Relaxed point defects in B2AsP (P3m1)

Each is one defect in a periodic cell, named by the atoms that it adds and removes. Nearby atoms may have rearranged, and its site needn't be the most stable one. Unless it was free, the lattice is the bulk crystal's, which may come from another functional.

One P vacancy (As18B36P17, charge -1, atomic moments summing to 1 μB), loosely relaxed in r2SCAN:
71
Lattice="9.8354 0 0 4.9177 8.5177 0 0 0 10.8762" pbc="T T T"
B 6.559 1.889 0.01
B 9.835 1.894 0.01
B 4.918 4.731 0.008
B 8.198 4.73 0.011
B 11.476 4.73 0.01
B 6.56 7.564 0.007
B 9.836 7.569 0.012
B 13.116 7.569 0.017
As 3.288 1.897 2.095
As 6.566 1.891 2.106
As 9.855 1.889 2.126
As 4.923 4.738 2.104
As 8.199 4.731 2.106
As 11.476 4.73 2.107
As 6.566 7.584 2.123
As 9.836 7.571 2.108
As 13.122 7.572 2.113
B 1.671 0.96 2.728
B 8.209 0.95 2.846
B 4.924 0.95 2.833
B 3.286 3.789 2.832
B 6.561 3.786 2.838
B 9.839 3.785 2.846
B 4.93 6.631 2.846
B 8.198 6.624 2.846
B 11.48 6.626 2.841
P 4.891 0.938 4.796
P 8.215 0.947 4.812
P 3.263 3.768 4.795
P 6.56 3.786 4.808
P 9.828 3.777 4.815
P 4.929 6.633 4.815
P 8.184 6.62 4.817
P 11.475 6.625 4.813
B 6.552 1.882 5.441
B 4.907 4.729 5.438
B 8.211 4.74 5.433
B 11.468 4.722 5.442
B 9.824 7.568 5.445
B 13.117 7.571 5.448
B 3.396 1.96 5.468
B 9.64 2.009 5.525
B 6.559 7.329 5.527
As 3.275 1.89 7.509
As 6.557 1.889 7.532
As 9.824 1.901 7.526
As 4.916 4.731 7.531
As 8.201 4.732 7.533
As 11.474 4.729 7.538
As 6.558 7.555 7.524
As 9.834 7.569 7.539
As 13.119 7.573 7.543
B 1.635 0.943 8.253
B 4.917 0.947 8.268
B 8.198 0.948 8.283
B 3.28 3.783 8.269
B 6.56 3.786 8.27
B 9.838 3.787 8.283
B 4.92 6.623 8.281
B 8.199 6.624 8.282
B 11.479 6.626 8.273
P 1.643 0.947 10.231
P 4.923 0.947 10.238
P 3.283 3.787 10.239
P 6.562 3.786 10.243
P 9.838 3.787 10.249
P 4.922 6.625 10.249
P 8.201 6.624 10.248
P 11.479 6.626 10.246
P 8.2 0.947 10.25
B 3.289 1.896 10.869

One P vacancy (As18B36P17, charge -2, atomic moments summing to 0.5 μB), relaxed in r2SCAN:
71
Lattice="9.8354 0 0 4.9177 8.5177 0 0 0 10.8762" pbc="T T T"
B 3.284 1.893 0.016
B 6.557 1.887 0.009
B 9.826 1.892 0.013
B 4.917 4.728 0.006
B 8.199 4.727 0.001
B 11.473 4.725 0.014
B 6.556 7.551 0.007
B 9.829 7.568 0.012
B 13.116 7.568 0.012
As 3.231 1.859 2.137
As 6.556 1.885 2.104
As 9.88 1.86 2.134
As 4.913 4.728 2.104
As 8.2 4.727 2.099
As 11.473 4.719 2.112
As 6.557 7.61 2.122
As 9.826 7.571 2.11
As 13.119 7.57 2.11
B 4.909 0.953 2.84
B 8.207 0.952 2.837
B 3.28 3.768 2.841
B 6.559 3.783 2.832
B 9.836 3.768 2.838
B 4.93 6.626 2.835
B 8.185 6.624 2.835
B 11.474 6.622 2.835
B 1.637 0.928 2.864
P 4.9 0.953 4.807
P 8.22 0.952 4.803
P 3.28 3.773 4.808
P 6.563 3.79 4.803
P 9.834 3.772 4.808
P 4.941 6.645 4.804
P 8.178 6.633 4.806
P 11.476 6.626 4.807
B 6.561 1.875 5.427
B 8.218 4.747 5.418
B 11.475 4.72 5.44
B 4.91 4.75 5.425
B 9.825 7.575 5.438
B 13.121 7.575 5.436
B 3.471 2.01 5.529
B 9.652 2 5.509
B 6.557 7.374 5.495
As 3.287 1.899 7.527
As 6.557 1.889 7.523
As 9.831 1.895 7.515
As 4.917 4.734 7.522
As 8.202 4.734 7.521
As 11.478 4.728 7.537
As 6.559 7.565 7.506
As 9.835 7.574 7.535
As 13.118 7.573 7.534
B 1.641 0.945 8.261
B 4.922 0.949 8.281
B 8.198 0.949 8.277
B 3.283 3.789 8.283
B 6.561 3.788 8.263
B 9.839 3.786 8.276
B 4.921 6.626 8.27
B 8.2 6.626 8.269
B 11.477 6.626 8.272
P 1.64 0.942 10.236
P 4.918 0.948 10.249
P 8.201 0.947 10.245
P 3.282 3.782 10.248
P 6.56 3.785 10.239
P 9.837 3.78 10.241
P 4.923 6.623 10.239
P 8.194 6.623 10.237
P 11.476 6.623 10.246

One P vacancy (As18B36P17, charge -4, atomic moments summing to 0.5 μB), relaxed in r2SCAN:
71
Lattice="9.8354 0 0 4.9177 8.5177 0 0 0 10.8762" pbc="T T T"
B 3.286 1.902 0.005
B 6.558 1.887 0.011
B 9.824 1.894 0.022
B 4.921 4.731 0.005
B 8.205 4.729 0.002
B 11.472 4.726 0.011
B 6.556 7.546 0.013
B 9.823 7.567 0.009
B 13.12 7.568 0.02
As 3.235 1.864 2.122
As 6.566 1.883 2.107
As 9.889 1.859 2.142
As 4.916 4.734 2.105
As 8.206 4.726 2.105
As 11.47 4.72 2.115
As 6.558 7.607 2.127
As 9.823 7.568 2.113
As 13.125 7.569 2.12
B 1.653 0.933 2.843
B 4.908 0.953 2.839
B 3.279 3.77 2.839
B 6.56 3.786 2.834
B 11.474 6.624 2.844
B 8.216 0.95 2.851
B 9.842 3.765 2.855
B 4.931 6.629 2.853
B 8.185 6.627 2.853
P 4.879 0.952 4.808
P 8.229 0.969 4.825
P 9.835 3.745 4.827
P 3.265 3.76 4.807
P 6.565 3.794 4.805
P 4.962 6.635 4.831
P 8.15 6.638 4.83
P 11.474 6.629 4.813
B 6.556 1.86 5.406
B 11.468 4.713 5.426
B 4.895 4.75 5.408
B 8.237 4.757 5.404
B 9.814 7.569 5.427
B 13.125 7.575 5.429
B 3.442 1.992 5.514
B 9.613 2.021 5.537
B 6.557 7.315 5.532
As 3.28 1.894 7.516
As 6.571 1.89 7.51
As 9.829 1.901 7.496
As 4.924 4.747 7.509
As 8.206 4.742 7.504
As 11.473 4.724 7.531
As 6.559 7.562 7.489
As 9.832 7.572 7.528
As 13.123 7.575 7.533
B 1.647 0.946 8.28
B 8.209 0.948 8.282
B 4.924 0.953 8.268
B 3.284 3.791 8.272
B 6.565 3.794 8.252
B 9.84 3.787 8.279
B 4.922 6.637 8.275
B 8.2 6.631 8.272
B 11.477 6.627 8.268
P 1.644 0.944 10.231
P 4.916 0.95 10.236
P 8.202 0.945 10.247
P 3.281 3.787 10.234
P 6.563 3.788 10.232
P 9.84 3.785 10.239
P 4.921 6.628 10.241
P 8.196 6.626 10.235
P 11.473 6.625 10.24

One As vacancy (As17B36P18, charge -3, atomic moments summing to 1 μB), relaxed in r2SCAN:
71
Lattice="9.8354 0 0 4.9177 8.5177 0 0 0 10.8762" pbc="T T T"
B 3.26 1.888 0.009
B 6.572 1.882 0.011
B 4.92 4.732 0.002
B 8.207 4.71 0.011
B 11.465 4.711 0.008
B 6.548 7.588 0.011
B 9.833 7.565 0
B 13.116 7.584 0.011
As 3.221 1.889 2.103
As 6.605 1.889 2.103
As 4.919 4.736 2.098
As 8.226 4.685 2.106
As 11.448 4.68 2.101
As 6.537 7.622 2.11
As 9.83 7.566 2.094
As 13.134 7.618 2.106
B 4.91 0.962 2.805
B 3.282 3.786 2.823
B 6.559 3.784 2.824
B 4.919 6.631 2.824
B 8.177 6.613 2.806
B 11.489 6.609 2.805
B 1.677 0.927 2.892
B 8.148 0.923 2.898
B 9.837 3.826 2.888
P 1.629 0.956 4.777
P 4.915 0.951 4.777
P 8.206 0.952 4.781
P 3.278 3.784 4.793
P 6.566 3.781 4.795
P 9.839 3.771 4.778
P 4.919 6.63 4.795
P 8.189 6.622 4.78
P 11.48 6.623 4.779
B 3.27 1.893 5.43
B 6.562 1.887 5.436
B 4.92 4.731 5.433
B 8.196 4.721 5.435
B 11.476 4.723 5.434
B 6.55 7.575 5.434
B 9.829 7.568 5.426
B 13.112 7.577 5.437
B 9.838 1.891 5.477
As 3.28 1.89 7.528
As 6.557 1.887 7.531
As 4.922 4.733 7.535
As 8.199 4.729 7.531
As 11.474 4.731 7.531
As 6.558 7.574 7.531
As 9.834 7.567 7.534
As 13.113 7.573 7.534
As 9.838 1.894 7.551
B 1.657 0.94 8.283
B 4.919 0.948 8.276
B 8.186 0.942 8.287
B 3.281 3.786 8.276
B 6.561 3.784 8.278
B 9.839 3.802 8.289
B 4.922 6.63 8.28
B 8.192 6.62 8.276
B 11.481 6.622 8.277
P 3.277 3.781 10.247
P 1.59 0.975 10.258
P 4.919 0.952 10.253
P 8.25 0.975 10.261
P 9.838 3.722 10.263
P 6.568 3.78 10.251
P 4.921 6.635 10.25
P 8.191 6.616 10.251
P 11.482 6.618 10.251
B 9.833 1.886 10.793

One As vacancy (As17B36P18, charge -1, atomic moments summing to 1 μB), relaxed in r2SCAN:
71
Lattice="9.8354 0 0 4.9177 8.5177 0 0 0 10.8762" pbc="T T T"
B 3.266 1.891 0.011
B 6.563 1.891 0.005
B 4.915 4.728 0.004
B 8.198 4.721 0.012
B 11.47 4.719 0.011
B 6.554 7.573 0.013
B 9.835 7.568 0.006
B 13.116 7.573 0.006
As 3.223 1.897 2.102
As 6.611 1.906 2.091
As 4.916 4.729 2.097
As 8.213 4.71 2.105
As 11.456 4.686 2.101
As 6.548 7.596 2.107
As 9.835 7.568 2.098
As 13.15 7.608 2.094
B 4.919 0.949 2.828
B 8.223 0.958 2.849
B 3.281 3.785 2.83
B 6.557 3.792 2.829
B 4.924 6.621 2.83
B 8.189 6.62 2.823
B 11.482 6.621 2.825
B 1.668 0.905 2.89
B 9.82 3.848 2.892
P 1.633 0.94 4.795
P 4.917 0.945 4.796
P 8.215 0.956 4.787
P 3.274 3.781 4.8
P 6.555 3.785 4.799
P 9.828 3.784 4.794
P 4.918 6.622 4.8
P 8.192 6.621 4.796
P 11.476 6.623 4.795
B 3.272 1.888 5.442
B 6.559 1.89 5.434
B 4.91 4.726 5.439
B 8.189 4.725 5.444
B 11.47 4.726 5.442
B 6.551 7.566 5.445
B 9.832 7.566 5.438
B 13.115 7.571 5.433
B 9.84 1.895 5.455
As 3.278 1.888 7.537
As 6.556 1.889 7.532
As 9.836 1.891 7.537
As 4.916 4.73 7.536
As 8.194 4.731 7.537
As 11.473 4.731 7.538
As 6.556 7.567 7.537
As 9.834 7.569 7.537
As 13.114 7.569 7.531
B 1.645 0.94 8.274
B 4.919 0.947 8.276
B 8.192 0.942 8.267
B 3.279 3.784 8.273
B 6.557 3.785 8.272
B 9.835 3.79 8.275
B 4.918 6.625 8.274
B 8.196 6.623 8.277
B 11.478 6.624 8.275
P 8.207 0.951 10.244
P 3.277 3.783 10.243
P 6.56 3.784 10.243
P 4.92 6.627 10.245
P 8.196 6.622 10.25
P 11.478 6.621 10.25
P 4.917 0.949 10.252
P 1.626 0.951 10.254
P 9.835 3.767 10.254
B 9.826 1.883 10.74

One As vacancy (As17B36P18, charge -2, atomic moments summing to 0.5 μB), loosely relaxed in r2SCAN:
71
Lattice="9.8354 0 0 4.9177 8.5177 0 0 0 10.8762" pbc="T T T"
B 3.259 1.887 0.003
B 6.573 1.884 0.003
B 8.209 4.716 0.003
B 11.464 4.715 0.005
B 6.552 7.585 0.001
B 13.119 7.584 0.003
As 3.22 1.897 2.093
As 6.612 1.899 2.09
As 4.916 4.729 2.091
As 8.212 4.704 2.096
As 11.458 4.687 2.095
As 6.54 7.599 2.096
As 9.834 7.568 2.091
As 13.144 7.614 2.093
B 4.915 0.951 2.821
B 3.28 3.785 2.828
B 6.558 3.787 2.826
B 4.919 6.621 2.824
B 8.184 6.619 2.811
B 11.484 6.621 2.817
B 1.666 0.908 2.888
B 8.203 0.945 2.884
B 9.824 3.861 2.894
P 1.629 0.942 4.791
P 4.915 0.945 4.789
P 8.205 0.949 4.803
P 3.276 3.782 4.798
P 6.556 3.782 4.797
P 9.83 3.779 4.792
P 4.915 6.622 4.795
P 8.189 6.621 4.786
P 11.477 6.622 4.79
B 3.272 1.889 5.436
B 6.553 1.891 5.441
B 4.913 4.727 5.44
B 8.187 4.724 5.439
B 11.472 4.726 5.44
B 6.549 7.564 5.437
B 9.829 7.565 5.433
B 13.113 7.566 5.442
B 9.835 1.889 5.468
As 3.278 1.887 7.533
As 6.559 1.885 7.535
As 4.918 4.731 7.539
As 8.2 4.729 7.533
As 11.471 4.731 7.536
As 6.557 7.574 7.531
As 9.835 7.568 7.536
As 13.113 7.575 7.537
As 9.838 1.894 7.552
B 1.654 0.939 8.282
B 4.92 0.947 8.275
B 8.189 0.942 8.286
B 3.279 3.784 8.273
B 6.562 3.784 8.273
B 9.838 3.8 8.288
B 4.921 6.629 8.273
B 8.193 6.622 8.268
B 11.48 6.624 8.275
P 3.276 3.782 10.244
P 6.567 3.782 10.245
P 4.922 6.631 10.244
P 8.194 6.62 10.242
P 11.483 6.62 10.249
P 1.59 0.973 10.258
P 4.92 0.952 10.252
P 8.252 0.976 10.262
P 9.837 3.723 10.263
B 9.835 1.887 10.808
B 4.919 4.729 10.873
B 9.835 7.566 10.872

One B vacancy (As18B35P18, charge -3), loosely relaxed in r2SCAN:
71
Lattice="9.8354 0 0 4.9177 8.5177 0 0 0 10.8762" pbc="T T T"
B 3.3 1.901 0.02
B 6.56 1.888 0.019
B 9.822 1.895 0.025
B 4.916 4.731 0.018
B 8.201 4.731 0.019
B 11.476 4.722 0.012
B 6.555 7.553 0.023
B 9.829 7.572 0.011
B 13.114 7.569 0.014
As 3.189 1.835 2.117
As 9.951 1.804 2.128
As 6.565 1.887 2.113
As 4.912 4.743 2.111
As 8.207 4.74 2.111
As 11.472 4.706 2.11
As 9.816 7.58 2.11
As 13.116 7.572 2.113
As 6.543 7.722 2.125
B 4.911 0.972 2.814
B 8.215 0.967 2.816
B 9.824 3.739 2.808
B 3.296 3.76 2.814
B 6.561 3.791 2.825
B 4.946 6.634 2.815
B 8.153 6.642 2.808
B 11.465 6.616 2.816
P 1.638 0.952 4.782
P 4.907 0.956 4.789
P 8.207 0.952 4.791
P 3.282 3.771 4.789
P 6.559 3.788 4.798
P 9.836 3.767 4.786
P 4.93 6.633 4.79
P 8.18 6.637 4.785
P 11.472 6.622 4.791
B 6.554 1.888 5.434
B 4.914 4.733 5.435
B 8.2 4.735 5.431
B 11.472 4.723 5.431
B 9.827 7.572 5.43
B 13.113 7.569 5.432
B 3.254 1.879 5.455
B 9.853 1.878 5.46
B 6.553 7.597 5.455
As 3.281 1.89 7.54
As 6.557 1.888 7.537
As 9.832 1.891 7.543
As 4.914 4.733 7.536
As 8.2 4.734 7.535
As 11.473 4.725 7.532
As 6.555 7.568 7.539
As 9.832 7.571 7.533
As 13.116 7.57 7.534
B 1.641 0.947 8.283
B 4.923 0.946 8.283
B 8.194 0.945 8.286
B 3.281 3.787 8.283
B 6.559 3.787 8.278
B 9.835 3.786 8.286
B 4.917 6.624 8.285
B 8.198 6.624 8.284
B 11.475 6.623 8.271
P 1.643 0.946 10.243
P 11.475 6.622 10.248
P 4.919 0.956 10.253
P 8.204 0.953 10.256
P 3.289 3.777 10.253
P 6.562 3.786 10.255
P 9.835 3.775 10.256
P 4.928 6.625 10.255
P 8.189 6.626 10.254

One B vacancy (As18B35P18, charge -2, atomic moments summing to 0.6 μB), relaxed in r2SCAN:
71
Lattice="9.8354 0 0 4.9177 8.5177 0 0 0 10.8762" pbc="T T T"
B 3.286 1.896 0.004
B 6.558 1.891 0.014
B 9.826 1.905 0.015
B 4.917 4.728 0.013
B 8.198 4.729 0.012
B 11.474 4.731 0.01
B 6.564 7.547 0.014
B 9.833 7.569 0.009
B 13.121 7.573 0.012
As 3.2 1.855 2.086
As 6.564 1.889 2.104
As 9.963 1.866 2.107
As 4.916 4.735 2.104
As 8.199 4.733 2.103
As 11.466 4.731 2.105
As 9.827 7.563 2.106
As 13.133 7.577 2.107
As 6.589 7.69 2.106
B 4.884 0.941 2.833
B 8.239 0.958 2.83
B 3.263 3.76 2.829
B 6.555 3.784 2.829
B 9.819 3.767 2.817
B 4.951 6.642 2.825
B 8.169 6.62 2.815
B 11.482 6.63 2.829
P 1.63 0.946 4.796
P 4.9 0.947 4.803
P 8.209 0.949 4.802
P 3.272 3.77 4.801
P 6.554 3.784 4.8
P 9.831 3.771 4.793
P 4.929 6.632 4.799
P 8.18 6.629 4.792
P 11.473 6.624 4.8
B 6.552 1.884 5.435
B 4.909 4.731 5.435
B 8.193 4.731 5.435
B 11.466 4.725 5.435
B 9.825 7.566 5.435
B 13.113 7.569 5.438
B 3.252 1.878 5.461
B 9.851 1.883 5.465
B 6.554 7.591 5.46
As 3.278 1.89 7.545
As 6.555 1.886 7.538
As 9.829 1.894 7.546
As 4.912 4.733 7.535
As 8.197 4.733 7.534
As 11.472 4.729 7.534
As 6.556 7.565 7.543
As 9.833 7.569 7.534
As 13.116 7.572 7.537
B 1.637 0.945 8.28
B 4.92 0.944 8.283
B 8.193 0.946 8.286
B 3.278 3.787 8.281
B 6.557 3.786 8.271
B 9.835 3.79 8.281
B 4.916 6.623 8.284
B 8.2 6.622 8.28
B 11.477 6.626 8.271
P 1.637 0.94 10.236
P 3.283 3.784 10.25
P 6.561 3.786 10.246
P 9.835 3.783 10.248
P 8.194 6.622 10.246
P 11.48 6.628 10.246
P 4.92 0.949 10.251
P 8.203 0.954 10.255
P 4.929 6.623 10.252

One interstitial P atom (As18B36P19, charge +1), loosely relaxed in r2SCAN:
73
Lattice="9.8354 0 0 4.9177 8.5177 0 0 0 10.8762" pbc="T T T"
B 11.484 4.74 0
B 9.846 7.578 0.003
B 13.123 7.576 0.008
As 6.551 7.517 2.044
As 6.589 1.918 2.077
As 9.809 1.941 2.057
As 3.323 1.953 2.107
As 4.935 4.728 2.078
As 8.21 4.749 2.086
As 11.485 4.757 2.092
As 9.848 7.59 2.102
As 13.126 7.582 2.103
B 1.535 0.871 2.803
B 8.207 0.965 2.832
B 3.291 3.827 2.838
B 6.58 3.802 2.829
B 9.854 3.812 2.83
B 4.917 6.605 2.827
B 8.21 6.642 2.827
B 11.487 6.645 2.838
B 4.975 0.967 2.853
P 2.87 0.738 4.329
P 0.874 0.638 4.657
P 5.156 0.992 4.837
P 8.175 0.966 4.808
P 3.33 3.82 4.794
P 6.595 3.811 4.798
P 9.847 3.815 4.797
P 4.888 6.53 4.801
P 11.495 6.618 4.807
P 8.21 6.65 4.793
B 4.924 4.708 5.44
B 11.497 4.718 5.447
B 8.214 4.763 5.435
B 13.117 7.558 5.448
B 6.664 1.944 5.471
B 3.582 2.025 5.459
B 9.712 1.981 5.498
B 6.474 7.42 5.455
B 9.887 7.59 5.458
As 3.306 1.894 7.513
As 6.584 1.907 7.549
As 4.926 4.73 7.53
As 8.207 4.744 7.524
As 11.488 4.734 7.535
As 6.549 7.565 7.53
As 9.855 7.576 7.542
As 13.118 7.572 7.538
As 9.83 1.908 7.553
B 1.651 0.953 8.221
B 8.209 0.946 8.28
B 4.937 0.955 8.267
B 3.291 3.784 8.262
B 6.573 3.801 8.266
B 9.845 3.805 8.266
B 4.917 6.623 8.266
B 8.209 6.635 8.253
B 11.488 6.627 8.276
P 1.645 0.945 10.214
P 8.206 0.949 10.239
P 4.936 0.951 10.241
P 3.287 3.791 10.237
P 6.572 3.797 10.23
P 9.848 3.803 10.229
P 4.919 6.622 10.229
P 8.211 6.632 10.225
P 11.489 6.633 10.244
B 9.841 1.907 10.848
B 6.56 7.558 10.842
B 3.279 1.885 10.85
B 6.57 1.905 10.867
B 4.928 4.729 10.867
B 8.206 4.741 10.868

One interstitial P atom (As18B36P19, charge +3), loosely relaxed in r2SCAN:
73
Lattice="9.8354 0 0 4.9177 8.5177 0 0 0 10.8762" pbc="T T T"
B 4.91 4.736 0.005
B 11.468 4.733 0
B 13.11 7.572 0.006
As 3.275 2.034 2.012
As 6.447 7.509 2.017
As 9.947 7.505 2.016
As 6.593 1.918 2.077
As 9.787 1.911 2.081
As 4.913 4.736 2.096
As 8.184 4.693 2.077
As 11.462 4.731 2.091
As 13.113 7.572 2.097
B 8.192 6.616 2.85
B 8.189 0.935 2.862
B 1.612 0.955 2.859
B 4.924 0.953 2.859
B 3.275 3.845 2.883
B 6.539 3.793 2.862
B 9.835 3.793 2.858
B 4.874 6.605 2.876
B 11.519 6.604 2.876
P 3.272 0.018 3.421
P 8.191 0.949 4.828
P 3.275 3.807 4.836
P 6.552 3.789 4.828
P 9.831 3.791 4.824
P 4.901 6.622 4.832
P 11.487 6.621 4.832
P 1.582 0.981 4.89
P 4.966 0.981 4.887
P 8.192 6.57 4.879
B 3.271 1.925 5.469
B 6.595 1.918 5.477
B 9.782 1.916 5.477
B 4.915 4.734 5.461
B 8.185 4.687 5.476
B 11.462 4.732 5.463
B 6.526 7.558 5.469
B 9.854 7.559 5.469
B 13.108 7.576 5.464
As 4.914 4.734 7.544
As 11.466 4.733 7.545
As 13.108 7.573 7.548
As 3.273 1.903 7.556
As 6.559 1.903 7.559
As 9.821 1.899 7.561
As 8.186 4.719 7.557
As 6.548 7.57 7.558
As 9.833 7.57 7.558
B 8.191 0.944 8.278
B 1.633 0.952 8.262
B 4.917 0.952 8.263
B 3.274 3.799 8.264
B 6.544 3.793 8.284
B 9.834 3.792 8.278
B 4.908 6.625 8.267
B 8.192 6.621 8.263
B 11.476 6.624 8.269
P 8.193 0.944 10.241
P 1.627 0.956 10.228
P 4.924 0.955 10.228
P 3.275 3.805 10.229
P 6.547 3.793 10.246
P 9.835 3.791 10.241
P 4.905 6.624 10.232
P 8.194 6.617 10.228
P 11.486 6.621 10.232
B 3.273 1.897 10.817
B 6.553 7.574 10.821
B 9.833 7.57 10.822
B 6.557 1.895 10.87
B 9.824 1.897 10.871
B 8.19 4.729 10.869

One interstitial P atom (As18B36P19, charge -1), loosely relaxed in r2SCAN:
73
Lattice="9.8354 0 0 4.9177 8.5177 0 0 0 10.8762" pbc="T T T"
B 6.571 1.893 0.012
B 4.939 4.74 0.007
B 8.208 4.731 0.034
B 11.491 4.72 0.026
B 6.577 7.571 0.012
B 9.847 7.57 0.018
B 13.121 7.565 0.047
As 3.444 1.963 1.923
As 6.61 1.892 2.103
As 9.882 1.887 2.065
As 8.223 4.726 2.127
As 11.504 4.717 2.127
As 4.968 4.773 2.1
As 6.607 7.609 2.111
As 9.862 7.571 2.113
As 13.14 7.571 2.149
B 1.832 1.051 2.58
B 4.973 0.955 2.817
B 3.343 3.811 2.827
B 6.581 3.788 2.846
B 8.245 0.95 2.878
B 9.863 3.757 2.858
B 8.218 6.631 2.853
B 11.494 6.615 2.856
B 4.968 6.658 2.878
P 1.996 1.805 4.29
P 8.043 0.94 4.849
P 4.931 0.952 4.789
P 9.845 3.696 4.83
P 3.365 3.832 4.814
P 6.557 3.784 4.818
P 4.881 6.55 4.842
P 8.158 6.63 4.824
P 11.432 6.584 4.823
P 0.708 0.419 4.901
B 6.482 1.879 5.44
B 3.465 1.982 5.428
B 8.2 4.718 5.446
B 9.797 7.566 5.443
B 4.931 4.731 5.453
B 11.478 4.684 5.451
B 13.045 7.53 5.47
B 9.514 1.877 5.64
B 6.475 7.393 5.582
As 3.262 1.884 7.497
As 6.533 1.881 7.53
As 4.915 4.725 7.537
As 8.189 4.724 7.544
As 11.466 4.718 7.541
As 9.825 7.559 7.538
As 9.766 1.898 7.629
As 6.551 7.527 7.604
As 13.098 7.556 7.561
B 1.619 0.938 8.248
B 4.908 0.936 8.251
B 8.152 0.925 8.316
B 3.276 3.783 8.252
B 6.552 3.776 8.279
B 9.826 3.797 8.31
B 4.902 6.609 8.311
B 8.203 6.608 8.309
B 11.466 6.612 8.29
P 4.952 0.944 10.205
P 1.667 0.958 10.225
P 3.305 3.807 10.207
P 6.575 3.788 10.249
P 8.196 0.937 10.266
P 9.845 3.796 10.265
P 4.929 6.632 10.268
P 8.216 6.618 10.266
P 11.485 6.617 10.265
B 3.351 1.923 10.771
B 9.836 1.896 10.864

One interstitial P atom (As18B36P19, charge -3), loosely relaxed in r2SCAN:
73
Lattice="9.8354 0 0 4.9177 8.5177 0 0 0 10.8762" pbc="T T T"
B 9.823 1.891 0.045
B 8.18 4.727 0.027
B 11.468 4.729 0.02
B 9.823 7.569 -0.001
As 3.309 1.893 2.024
As 6.521 1.883 2.033
As 4.908 4.733 2.085
As 8.192 4.698 2.118
As 11.46 4.696 2.106
As 6.551 7.531 2.07
As 13.083 7.538 2.066
As 9.814 7.556 2.102
As 9.824 1.828 2.184
B 1.722 0.905 2.763
B 4.911 0.934 2.828
B 8.095 0.9 2.78
B 3.277 3.771 2.82
B 6.546 3.764 2.823
B 4.9 6.628 2.828
B 8.188 6.596 2.845
B 11.45 6.595 2.828
B 9.834 3.743 2.872
P 2.353 0.597 4.515
P 7.84 0.749 4.673
P 4.925 0.938 4.778
P 3.256 3.772 4.791
P 6.561 3.754 4.797
P 9.865 3.824 4.841
P 4.896 6.618 4.789
P 8.217 6.563 4.804
P 11.435 6.575 4.787
P 9.913 0.67 5.059
B 3.307 1.919 5.438
B 6.51 1.875 5.426
B 4.896 4.707 5.387
B 8.2 4.693 5.423
B 11.442 4.751 5.421
B 6.593 7.476 5.44
B 9.829 7.545 5.411
B 13.004 7.471 5.413
B 10.277 2.279 5.755
As 3.228 1.893 7.493
As 6.544 1.892 7.504
As 4.901 4.729 7.488
As 8.186 4.734 7.526
As 11.454 4.744 7.516
As 6.537 7.594 7.506
As 9.821 7.567 7.51
As 13.093 7.602 7.491
As 9.854 2.002 7.622
B 4.898 0.952 8.235
B 3.262 3.792 8.237
B 6.542 3.792 8.247
B 4.896 6.632 8.22
B 1.615 0.959 8.297
B 8.187 0.976 8.254
B 8.175 6.634 8.262
B 11.471 6.64 8.263
B 9.83 3.858 8.358
P 4.913 0.944 10.193
P 8.183 0.949 10.224
P 3.268 3.789 10.206
P 6.545 3.79 10.213
P 4.903 6.624 10.197
P 8.189 6.616 10.228
P 11.461 6.622 10.224
P 1.637 0.939 10.252
P 9.826 3.805 10.289
B 3.29 1.897 10.834
B 6.534 1.896 10.837
B 4.903 4.729 10.856
B 6.543 7.548 10.864
B 13.097 7.558 10.857

One interstitial P atom (As18B36P19, charge +2, atomic moments summing to 0.6 μB), loosely relaxed in r2SCAN:
73
Lattice="9.8354 0 0 4.9177 8.5177 0 0 0 10.8762" pbc="T T T"
B 6.555 1.895 0.002
B 9.822 1.9 0.001
B 4.913 4.739 0.006
B 11.469 4.735 0.002
B 13.112 7.572 0.008
As 3.271 2.039 2.01
As 6.47 7.52 2.024
As 9.947 7.495 2.015
As 6.585 1.911 2.088
As 9.782 1.912 2.087
As 4.92 4.745 2.097
As 8.184 4.683 2.084
As 11.467 4.734 2.094
As 13.122 7.571 2.099
B 4.899 0.937 2.833
B 8.186 0.936 2.862
B 1.637 0.969 2.859
B 3.282 3.849 2.867
B 6.541 3.787 2.859
B 9.836 3.791 2.856
B 4.889 6.613 2.865
B 8.213 6.633 2.858
B 11.526 6.606 2.862
P 3.266 0.021 3.458
P 8.185 0.95 4.831
P 3.274 3.804 4.826
P 6.55 3.783 4.826
P 9.826 3.786 4.823
P 4.905 6.623 4.825
P 11.484 6.62 4.823
P 1.572 0.988 4.881
P 4.952 0.974 4.879
P 8.191 6.556 4.873
B 3.262 1.925 5.471
B 6.583 1.91 5.473
B 9.779 1.908 5.485
B 4.913 4.733 5.457
B 8.179 4.687 5.481
B 11.46 4.729 5.456
B 9.85 7.549 5.469
B 6.526 7.559 5.468
B 13.107 7.573 5.458
As 4.913 4.737 7.542
As 11.465 4.734 7.541
As 13.11 7.573 7.543
As 3.27 1.908 7.557
As 6.555 1.898 7.556
As 9.815 1.898 7.562
As 8.185 4.718 7.559
As 6.547 7.571 7.555
As 9.836 7.569 7.553
B 8.188 0.943 8.284
B 1.631 0.954 8.266
B 4.913 0.951 8.266
B 3.274 3.806 8.267
B 6.544 3.79 8.284
B 9.832 3.791 8.281
B 4.91 6.628 8.271
B 8.193 6.621 8.263
B 11.479 6.624 8.266
P 8.191 0.945 10.246
P 1.629 0.96 10.231
P 4.923 0.954 10.232
P 3.276 3.81 10.226
P 6.549 3.791 10.246
P 9.834 3.792 10.242
P 4.91 6.627 10.235
P 8.198 6.617 10.229
P 11.486 6.622 10.229
B 3.273 1.91 10.819
B 6.558 7.575 10.829
B 9.841 7.564 10.823
B 8.19 4.725 10.875
